Relaxed point defects in Sn4Sr3Te7 (R3)

Each is one defect in a periodic cell, named by the atoms that it adds and removes. Nearby atoms may have rearranged, and its site needn't be the most stable one. Unless it was free, the lattice is the bulk crystal's, which may come from another functional.

One Te vacancy (Sn16Sr12Te27, charge +2), relaxed in r2SCAN+rVV10:
55
Lattice="-6.0847 -10.539 0 6.0847 -10.539 0 0 -7.026 15.0046" pbc="T T T"
Sn 0.941 -16.581 0.145
Sn -2.52 -13.471 0.115
Sr -1.723 -9.063 0.146
Sr -0.901 -4.511 0.131
Sn 0.011 -21.093 0.16
Sn 1.791 -12.032 0.219
Sr 2.645 -7.515 0.154
Te 0.01 -14.081 1.91
Te 4.384 -12.431 2.017
Te -3.575 -11.099 2.002
Te 0.965 -9.565 2.04
Te -2.69 -6.547 1.99
Te -0.699 -18.667 2.092
Te 1.624 -5.077 2.154
Sn 1.664 -18.995 3.838
Sr -0.847 -11.594 3.791
Sr -1.747 -16.052 3.928
Sr 2.639 -14.536 3.885
Sn 3.423 -10.057 3.948
Sn 0.094 -6.893 3.913
Sn -5.235 -12.984 3.974
Te 0.018 -21.078 5.691
Te 0.92 -16.58 5.771
Te -2.641 -13.471 5.791
Te 1.712 -11.977 5.772
Te 2.494 -7.557 5.754
Te -0.785 -4.58 5.785
Sr -0.901 -18.548 7.628
Sn -0.087 -14.021 7.628
Sr 4.337 -12.575 7.636
Sn 3.419 -16.99 7.689
Sn -4.344 -15.584 7.722
Sr -3.512 -11.035 7.732
Sn 0.924 -9.594 7.759
Te -2.783 -20.587 9.447
Te 2.532 -14.754 9.402
Te 0.023 -7.011 9.426
Te 0.926 -23.635 9.549
Te -1.708 -15.952 9.513
Te -0.804 -11.644 9.526
Te 1.722 -19.008 9.55
Sr -3.447 -18.039 11.392
Sn 0.889 -16.597 11.429
Sr 5.192 -15.068 11.405
Sn -2.617 -13.581 11.398
Sr -1.723 -9.048 11.378
Sn 0.065 -21.13 11.483
Sn 1.73 -12.009 11.544
Te 2.496 -21.629 13.224
Te 0.032 -14.062 13.171
Te -1.735 -22.983 13.262
Te -0.808 -18.692 13.321
Te 3.429 -17.112 13.311
Te -4.337 -15.501 13.296
Te 0.943 -9.593 13.271

One Te vacancy (Sn16Sr12Te27, charge -2), relaxed in r2SCAN+rVV10:
55
Lattice="-6.0847 -10.539 0 6.0847 -10.539 0 0 -7.026 15.0046" pbc="T T T"
Sn 0.002 -21.002 0.097
Sr -1.713 -9.046 0.141
Sr 2.642 -7.467 0.134
Sr -0.856 -4.488 0.147
Sn 0.951 -16.587 0.159
Sn -2.638 -13.533 0.156
Sn 1.761 -11.966 0.187
Te 0.031 -14.004 1.932
Te 1 -9.594 1.932
Te -2.743 -6.531 1.924
Te -0.841 -18.586 2.047
Te 4.41 -12.437 2.042
Te 1.827 -4.842 1.954
Te -3.565 -11.051 2.059
Sn -5.102 -13.017 3.8
Sn 3.557 -9.963 3.835
Sr -1.736 -16.022 3.898
Sr 2.66 -14.556 3.877
Sr -0.804 -11.416 3.861
Sn 1.978 -18.91 4.032
Sn -1.387 -8.266 5.48
Te -0.79 -5.238 5.561
Te 0.049 -21.075 5.665
Te 0.91 -16.52 5.821
Te -2.603 -13.448 5.759
Te 1.776 -11.979 5.769
Te 2.602 -7.544 5.76
Sn 0.772 -9.288 7.416
Sr 4.405 -12.677 7.545
Sr -0.86 -18.583 7.643
Sn -4.32 -15.688 7.587
Sr -3.45 -10.906 7.625
Sn 3.433 -17.214 7.651
Sn 0.053 -13.944 7.665
Te 0.95 -23.584 9.467
Te -2.525 -20.684 9.542
Te -1.675 -15.971 9.498
Te -0.873 -11.56 9.504
Te 0.063 -6.989 9.457
Te 1.714 -19.038 9.624
Te 2.487 -14.412 9.564
Sn -0.039 -21.092 11.332
Sn 1.828 -12.034 11.35
Sr -3.389 -18.073 11.365
Sn 0.828 -16.537 11.429
Sr 5.206 -14.987 11.368
Sn -2.556 -13.436 11.355
Sr -1.709 -9.04 11.427
Te -1.803 -22.939 13.207
Te 2.585 -21.685 13.236
Te -0.719 -18.574 13.234
Te -0.011 -14.04 13.189
Te 3.481 -17.046 13.269
Te -4.351 -15.526 13.285
Te 0.924 -9.436 13.347

One Sr vacancy (Sn16Sr11Te28, charge -2), relaxed in r2SCAN+rVV10:
55
Lattice="-6.0847 -10.539 0 6.0847 -10.539 0 0 -7.026 15.0046" pbc="T T T"
Sn -2.605 -13.521 0.147
Sr 2.588 -7.515 0.133
Sr -0.917 -4.571 0.136
Sn 0.974 -16.694 0.192
Sn 1.719 -12.003 0.22
Sn -6.013 -10.504 0.161
Te -0.003 -14.046 1.932
Te -0.818 -18.65 2.03
Te 4.374 -12.457 1.986
Te -3.592 -11.062 1.987
Te 0.911 -9.557 2.015
Te -2.643 -6.62 2.014
Te 1.737 -4.948 2.027
Sn -5.166 -12.916 3.839
Sr -0.908 -11.511 3.85
Sn 3.352 -10.001 3.81
Sn 1.81 -19.059 3.901
Sr -1.741 -16.073 3.888
Sr 2.645 -14.553 3.863
Sn -0.046 -7.008 3.879
Te 0.034 -21.075 5.694
Te 2.499 -7.588 5.707
Te 0.929 -16.569 5.779
Te -2.648 -13.574 5.776
Te 1.715 -11.986 5.788
Te -1.723 -8.933 5.758
Te -0.831 -4.619 5.811
Sr -0.889 -18.557 7.615
Sn 3.482 -17.022 7.64
Sr 4.349 -12.542 7.64
Sr -3.45 -11.026 7.647
Sn -4.352 -15.53 7.689
Sn -0.013 -14.026 7.665
Sn 0.928 -9.561 7.713
Te 0.931 -23.66 9.496
Te -2.653 -20.558 9.515
Te -1.719 -15.966 9.509
Te 2.514 -14.6 9.491
Te -0.807 -11.62 9.542
Te 0.006 -7.029 9.452
Te 1.729 -19.015 9.553
Sr -3.438 -18.021 11.444
Sr 5.217 -15.039 11.425
Sn -2.648 -13.571 11.446
Sr -1.743 -9.061 11.405
Sn -0.047 -20.93 11.51
Sn 0.862 -16.581 11.477
Sn 1.704 -12.15 11.536
Te 2.492 -21.635 13.245
Te 0 -14.061 13.156
Te -1.74 -22.983 13.294
Te -0.798 -18.624 13.318
Te 3.415 -17.095 13.281
Te -4.301 -15.497 13.342
Te 0.916 -9.571 13.297

One Sn vacancy (Sn15Sr12Te28, charge -2), relaxed in r2SCAN+rVV10:
55
Lattice="-6.0847 -10.539 0 6.0847 -10.539 0 0 -7.026 15.0046" pbc="T T T"
Sn 0.845 -16.642 0.221
Sn -2.647 -13.494 0.176
Sn 1.816 -12.068 0.234
Sr -1.771 -9.073 0.166
Sr 2.658 -7.527 0.156
Sr -0.896 -4.474 0.159
Te -0.001 -14.053 1.923
Te -0.787 -18.642 2.031
Te 4.346 -12.44 2.021
Te -3.601 -11.101 2.003
Te 0.928 -9.553 2.046
Te -2.662 -6.567 2.039
Te 1.73 -4.956 2.05
Sn 1.697 -19.12 3.845
Sn -5.196 -12.999 3.831
Sn 3.521 -10.05 3.813
Sr -1.721 -16.083 3.888
Sr 2.619 -14.527 3.887
Sr -0.907 -11.547 3.882
Sn -0.002 -7.015 3.968
Te -0.002 -21.082 5.692
Te 2.513 -7.528 5.747
Te 0.926 -16.609 5.793
Te -2.66 -13.581 5.795
Te 1.75 -11.968 5.791
Te -1.689 -8.963 5.774
Te -0.853 -4.609 5.797
Sn 3.477 -17.022 7.641
Sr -0.905 -18.56 7.652
Sn -4.307 -15.58 7.672
Sn -0.006 -14.046 7.659
Sr 4.338 -12.573 7.663
Sr -3.449 -11.021 7.652
Sn 0.845 -9.574 7.682
Te 0.007 -7.03 9.448
Te 0.909 -23.593 9.55
Te -1.783 -15.931 9.463
Te 2.514 -14.668 9.469
Te -0.752 -11.567 9.492
Te -2.632 -20.605 9.555
Te 1.722 -19.038 9.562
Sn -0.002 -21.065 11.432
Sr -3.453 -18.039 11.413
Sr 5.194 -15.058 11.411
Sr -1.726 -9.047 11.414
Sn 0.953 -16.605 11.481
Sn -2.677 -13.57 11.462
Sn 1.731 -11.988 11.507
Te 3.35 -17.086 13.232
Te -4.296 -15.429 13.236
Te -0.003 -14.052 13.219
Te 0.951 -9.627 13.239
Te -1.706 -22.997 13.292
Te 2.51 -21.6 13.272
Te -0.821 -18.655 13.317

One interstitial Te atom (Sn16Sr12Te29, charge -2), loosely relaxed in r2SCAN+rVV10:
57
Lattice="-6.0847 -10.539 0 6.0847 -10.539 0 0 -7.026 15.0046" pbc="T T T"
Sn 0.94 -16.528 0.102
Sn -2.592 -13.646 0.075
Sn 1.719 -12.054 0.083
Sr -1.682 -9.066 0.067
Sr 2.677 -7.535 0.054
Sr -0.927 -4.556 0.054
Sn 0.004 -21.089 1.687
Te -0.779 -18.199 1.935
Te -0.006 -14.072 1.878
Te 4.019 -12.712 1.911
Te -3.195 -11.276 1.868
Te 0.965 -9.517 2.025
Te -2.595 -6.63 2.033
Te 1.678 -4.998 2.009
Sn -0.001 -7.028 3.842
Sr -1.784 -15.957 3.914
Sr 2.531 -14.646 3.893
Sr -0.77 -11.572 3.896
Sn 1.847 -19.049 4.022
Sn -5.234 -13.181 3.978
Sn 3.41 -9.957 3.958
Te 0.01 -21.093 5.707
Te 0.913 -16.717 5.741
Te -2.763 -13.51 5.733
Te 1.864 -11.919 5.717
Te -1.701 -8.997 5.697
Te 2.574 -7.553 5.659
Te -0.868 -4.554 5.696
Sn 3.429 -17.101 7.64
Sn -4.399 -15.472 7.649
Sr -0.895 -18.564 7.659
Sr 4.339 -12.561 7.677
Sr -3.444 -11.023 7.668
Sn 0.948 -9.532 7.668
Sn -0.013 -14.002 7.788
Te -1.943 -15.826 9.289
Te 2.508 -14.791 9.341
Te -0.611 -11.459 9.377
Te 0.007 -7.03 9.35
Te 0.867 -23.644 9.522
Te -2.657 -20.527 9.525
Te 1.794 -19.039 9.508
Sn 0.002 -21.052 11.328
Sn 0.526 -16.62 11.286
Sn -2.499 -13.312 11.3
Sn 1.918 -12.251 11.395
Sr -3.654 -18.008 11.574
Sr 5.269 -15.231 11.554
Sr -1.611 -8.886 11.568
Te 2.782 -16.987 12.916
Te -3.936 -15.057 13.005
Te 1.117 -10.085 13.044
Te 2.521 -21.461 13.137
Te 0.017 -14.053 13.069
Te -1.558 -23.083 13.192
Te -0.933 -18.726 13.208
Te -0.135 -6.957 13.941

One interstitial Sr atom (Sn16Sr13Te28, charge +2), relaxed in r2SCAN+rVV10:
57
Lattice="-6.0847 -10.539 0 6.0847 -10.539 0 0 -7.026 15.0046" pbc="T T T"
Sn -2.622 -13.459 0.135
Sr -1.736 -9.047 0.114
Sr 2.619 -7.511 0.11
Sr -0.889 -4.518 0.099
Sn 0 -21.065 0.226
Sn 0.82 -16.604 0.157
Sn 1.808 -12.08 0.203
Te -0.002 -14.056 1.881
Te 4.422 -12.479 1.941
Te -3.586 -11.033 1.935
Te -0.846 -18.671 1.963
Te 0.921 -9.553 2.001
Te -2.639 -6.56 1.989
Te 1.729 -4.957 1.989
Sn -0.004 -6.994 3.358
Sr -1.713 -16.057 3.84
Sr 2.605 -14.525 3.826
Sr -0.895 -11.576 3.837
Sn 1.74 -19.146 3.914
Sn -5.258 -13.032 3.94
Sn 3.545 -10.015 3.866
Te 2.792 -7.685 5.533
Te -1.944 -9.13 5.573
Te -0.859 -4.32 5.599
Te 0.002 -21.087 5.662
Te 0.925 -16.558 5.805
Te -2.645 -13.596 5.824
Te 1.727 -11.997 5.819
Sr 0.023 -7.06 6.713
Sr -0.906 -18.572 7.642
Sn -0.002 -14.05 7.634
Sr 4.372 -12.583 7.655
Sr -3.458 -11.005 7.656
Sn 3.04 -16.959 7.853
Sn -4.052 -15.241 7.894
Sn 1.027 -9.984 7.885
Te -1.708 -15.904 9.544
Te 2.449 -14.605 9.536
Te 0.961 -23.592 9.579
Te -2.642 -20.66 9.577
Te 1.695 -18.991 9.579
Te -0.761 -11.659 9.569
Te 0.002 -6.995 9.774
Sr -3.413 -18.04 11.434
Sr 5.159 -15.007 11.45
Sr -1.751 -9.075 11.43
Sn -2.642 -13.598 11.526
Sn 0.007 -21.066 11.593
Sn 0.959 -16.581 11.556
Sn 1.709 -11.995 11.557
Te 0.002 -14.058 13.161
Te -1.695 -22.944 13.311
Te 2.47 -21.616 13.285
Te -0.784 -18.674 13.325
Te 3.38 -17.109 13.294
Te -4.336 -15.446 13.29
Te 0.95 -9.589 13.28

One interstitial Sn atom (Sn17Sr12Te28, charge +4), relaxed in r2SCAN+rVV10:
57
Lattice="-6.0847 -10.539 0 6.0847 -10.539 0 0 -7.026 15.0046" pbc="T T T"
Sn -2.578 -13.464 0.111
Sr -1.746 -9.068 0.112
Sr 2.645 -7.502 0.108
Sr -0.908 -4.485 0.116
Sn -0.005 -21.075 0.186
Sn 0.804 -16.592 0.161
Sn 1.808 -12.111 0.175
Te 0.007 -14.055 1.908
Te 4.381 -12.461 2.047
Te -3.578 -11.065 1.995
Te 0.955 -9.562 1.971
Te -2.672 -6.584 1.976
Te 1.724 -4.915 1.97
Te -0.83 -18.654 2.052
Sn -0.008 -6.997 3.329
Sn 3.467 -10.117 3.841
Sn 1.628 -19.067 3.859
Sr -1.794 -16.026 3.866
Sr 2.603 -14.603 3.871
Sn -5.131 -12.982 3.879
Sr -0.837 -11.517 3.863
Te -1.828 -8.846 5.611
Te -0.704 -4.542 5.63
Te 0.004 -21.075 5.652
Te 2.503 -7.642 5.665
Te 0.837 -16.628 5.797
Te -2.619 -13.516 5.805
Te 1.776 -12.034 5.808
Sn -0.024 -7.026 6.761
Sr 4.419 -12.618 7.644
Sr -3.439 -10.938 7.65
Sr -0.971 -18.606 7.672
Sn 0.006 -14.035 7.685
Sn 2.978 -16.959 7.825
Sn -4.004 -15.189 7.874
Sn 1.039 -10.02 7.894
Te -1.669 -15.917 9.55
Te 2.452 -14.565 9.533
Te 0.991 -23.551 9.578
Te -2.646 -20.714 9.582
Te 1.67 -18.967 9.576
Te -0.794 -11.689 9.579
Te 0.039 -7.06 9.557
Sr -3.366 -18.068 11.415
Sr 5.176 -15.002 11.391
Sr -1.779 -9.103 11.419
Sn -2.626 -13.621 11.523
Sn 0.009 -21.084 11.579
Sn 0.967 -16.554 11.564
Sn 1.696 -12.015 11.564
Te -0.002 -14.053 13.198
Te -1.692 -22.955 13.298
Te 2.467 -21.646 13.281
Te -0.742 -18.667 13.315
Te 3.459 -17.107 13.286
Te -4.377 -15.515 13.282
Te 0.938 -9.534 13.283

One interstitial Sn atom (Sn17Sr12Te28, charge +2), relaxed in r2SCAN+rVV10:
57
Lattice="-6.0847 -10.539 0 6.0847 -10.539 0 0 -7.026 15.0046" pbc="T T T"
Sn -2.611 -13.469 0.138
Sr -1.723 -9.034 0.126
Sr 2.609 -7.508 0.104
Sr -0.893 -4.516 0.113
Sn 0.001 -21.063 0.202
Sn 0.832 -16.608 0.179
Sn 1.812 -12.073 0.213
Te 0.003 -14.048 1.896
Te -3.585 -11.034 1.922
Te -0.851 -18.668 1.952
Te 4.413 -12.462 1.966
Te 0.927 -9.54 2.024
Te -2.644 -6.551 2.017
Te 1.723 -4.965 2.001
Sn -0.005 -6.98 3.482
Sr -1.718 -16.065 3.832
Sn 1.713 -19.14 3.9
Sr 2.608 -14.516 3.853
Sn -5.233 -13.013 3.91
Sr -0.91 -11.553 3.85
Sn 3.529 -10.003 3.884
Te -1.965 -9.077 5.591
Te 2.735 -7.642 5.584
Te -0.796 -4.348 5.577
Te -0.001 -21.1 5.666
Te 0.933 -16.583 5.803
Te -2.639 -13.62 5.816
Te 1.708 -11.964 5.813
Sn -0.024 -7.056 6.758
Sr -0.905 -18.582 7.643
Sn -0.002 -14.042 7.636
Sr 4.358 -12.587 7.639
Sr -3.458 -11.028 7.649
Sn 3.109 -16.998 7.793
Sn -4.108 -15.302 7.866
Sn 0.998 -9.894 7.878
Te 1.727 -18.987 9.549
Te -1.719 -15.914 9.522
Te 2.478 -14.624 9.512
Te 0.939 -23.598 9.569
Te -2.652 -20.651 9.56
Te -0.767 -11.646 9.558
Te 0.035 -7.042 9.767
Sr -3.386 -18.05 11.448
Sr 5.173 -15.025 11.44
Sr -1.754 -9.084 11.441
Sn 0.963 -16.581 11.532
Sn -2.646 -13.595 11.493
Sn 1.722 -12.012 11.544
Sn 0.006 -21.071 11.583
Te -0.002 -14.055 13.151
Te -1.69 -22.949 13.299
Te 2.468 -21.625 13.277
Te -0.769 -18.674 13.336
Te 3.381 -17.104 13.288
Te -4.328 -15.455 13.293
Te 0.953 -9.598 13.279

Te in place of one Sn atom (Sn15Sr12Te29, charge +2), relaxed in r2SCAN+rVV10:
56
Lattice="-6.0847 -10.539 0 6.0847 -10.539 0 0 -7.026 15.0046" pbc="T T T"
Te 0.014 -21.053 0.074
Sr -0.908 -4.534 0.14
Sn 0.888 -16.549 0.218
Sn -2.598 -13.546 0.167
Sn 1.741 -12.062 0.218
Sr -1.714 -9.055 0.153
Sr 2.619 -7.488 0.151
Te 0.001 -14.057 1.941
Te -0.805 -18.702 2.014
Te 4.419 -12.421 1.984
Te -3.633 -11.062 1.978
Te 0.931 -9.584 2.032
Te -2.677 -6.551 2.028
Te 1.75 -4.944 2.036
Sr -1.745 -16.088 3.911
Sr 2.648 -14.533 3.905
Sn -5.185 -13.073 3.946
Sr -0.906 -11.528 3.907
Sn 3.468 -10.046 3.905
Sn 0.011 -7.018 3.898
Sn 1.749 -19.067 3.956
Te 0.008 -21.082 5.665
Te 0.929 -16.572 5.79
Te -2.658 -13.594 5.792
Te 1.721 -11.987 5.795
Te -1.735 -8.893 5.771
Te 2.475 -7.608 5.752
Te -0.752 -4.611 5.797
Sr -0.89 -18.578 7.63
Sn 3.478 -17.125 7.625
Sn -0.004 -14.037 7.614
Sr 4.362 -12.558 7.633
Sr -3.47 -11.02 7.64
Sn -4.399 -15.533 7.671
Sn 0.945 -9.524 7.665
Te -0.004 -7.03 9.424
Te 0.943 -23.645 9.537
Te -2.685 -20.623 9.521
Te 1.74 -18.98 9.536
Te 2.471 -14.497 9.548
Te -1.611 -15.986 9.58
Te -0.879 -11.7 9.596
Sn -0.007 -21.057 11.436
Sr -3.443 -18.056 11.372
Sn 0.758 -16.565 11.366
Sr 5.168 -15.039 11.383
Sn -2.573 -13.483 11.364
Sn 1.788 -12.15 11.385
Sr -1.753 -9.069 11.387
Te 2.479 -21.661 13.242
Te 0.006 -14.06 13.174
Te -1.745 -22.953 13.258
Te -0.781 -18.645 13.276
Te 3.621 -17.138 13.435
Te -4.445 -15.605 13.394
Te 0.863 -9.392 13.411

Sn in place of one Te atom (Sn17Sr12Te27, charge -2), relaxed in r2SCAN+rVV10:
56
Lattice="-6.0847 -10.539 0 6.0847 -10.539 0 0 -7.026 15.0046" pbc="T T T"
Sr -1.736 -9.029 0.135
Sr 2.617 -7.491 0.145
Sn 0.014 -21.057 0.182
Sn 0.895 -16.61 0.221
Sn -2.669 -13.549 0.155
Sn 1.754 -12.066 0.192
Sr -0.872 -4.501 0.156
Te 0.011 -14.053 1.927
Te -0.846 -18.628 2.024
Te 4.375 -12.437 2.021
Te -3.576 -11.034 1.985
Te 0.92 -9.589 2.008
Te -2.671 -6.541 2.023
Te 1.815 -4.869 1.975
Sr -1.726 -16.082 3.893
Sr 2.636 -14.53 3.896
Sn -5.19 -13.137 3.948
Sr -0.904 -11.537 3.889
Sn 3.49 -9.973 3.878
Sn 1.939 -19.179 4.085
Sn -0.14 -7.204 4.052
Te 0.001 -21.075 5.683
Te 2.527 -7.564 5.742
Te 0.914 -16.537 5.824
Te -2.663 -13.597 5.782
Te 1.737 -11.975 5.779
Sn -1.711 -8.934 5.778
Te -0.773 -4.546 5.768
Sn 3.54 -17.269 7.496
Sn 0.62 -9.563 7.519
Sr -0.897 -18.559 7.648
Sr 4.343 -12.549 7.649
Sr -3.456 -11.019 7.642
Sn -4.342 -15.59 7.689
Sn 0.061 -14.076 7.67
Te 0.919 -23.617 9.531
Te 1.749 -18.988 9.539
Te -1.713 -15.947 9.514
Te 2.482 -14.495 9.543
Te 0.017 -7.028 9.456
Te -2.565 -20.615 9.601
Te -0.839 -11.59 9.557
Sn -0.052 -21.023 11.364
Sr -3.44 -18.047 11.39
Sn 0.88 -16.581 11.442
Sr 5.174 -15.041 11.38
Sn -2.619 -13.488 11.406
Sn 1.794 -12.081 11.37
Sr -1.737 -9.04 11.421
Te -0.758 -18.598 13.249
Te -0.006 -14.043 13.186
Te -1.733 -22.971 13.261
Te 2.545 -21.634 13.285
Te 3.414 -17.074 13.282
Te -4.355 -15.488 13.285
Te 0.918 -9.497 13.328
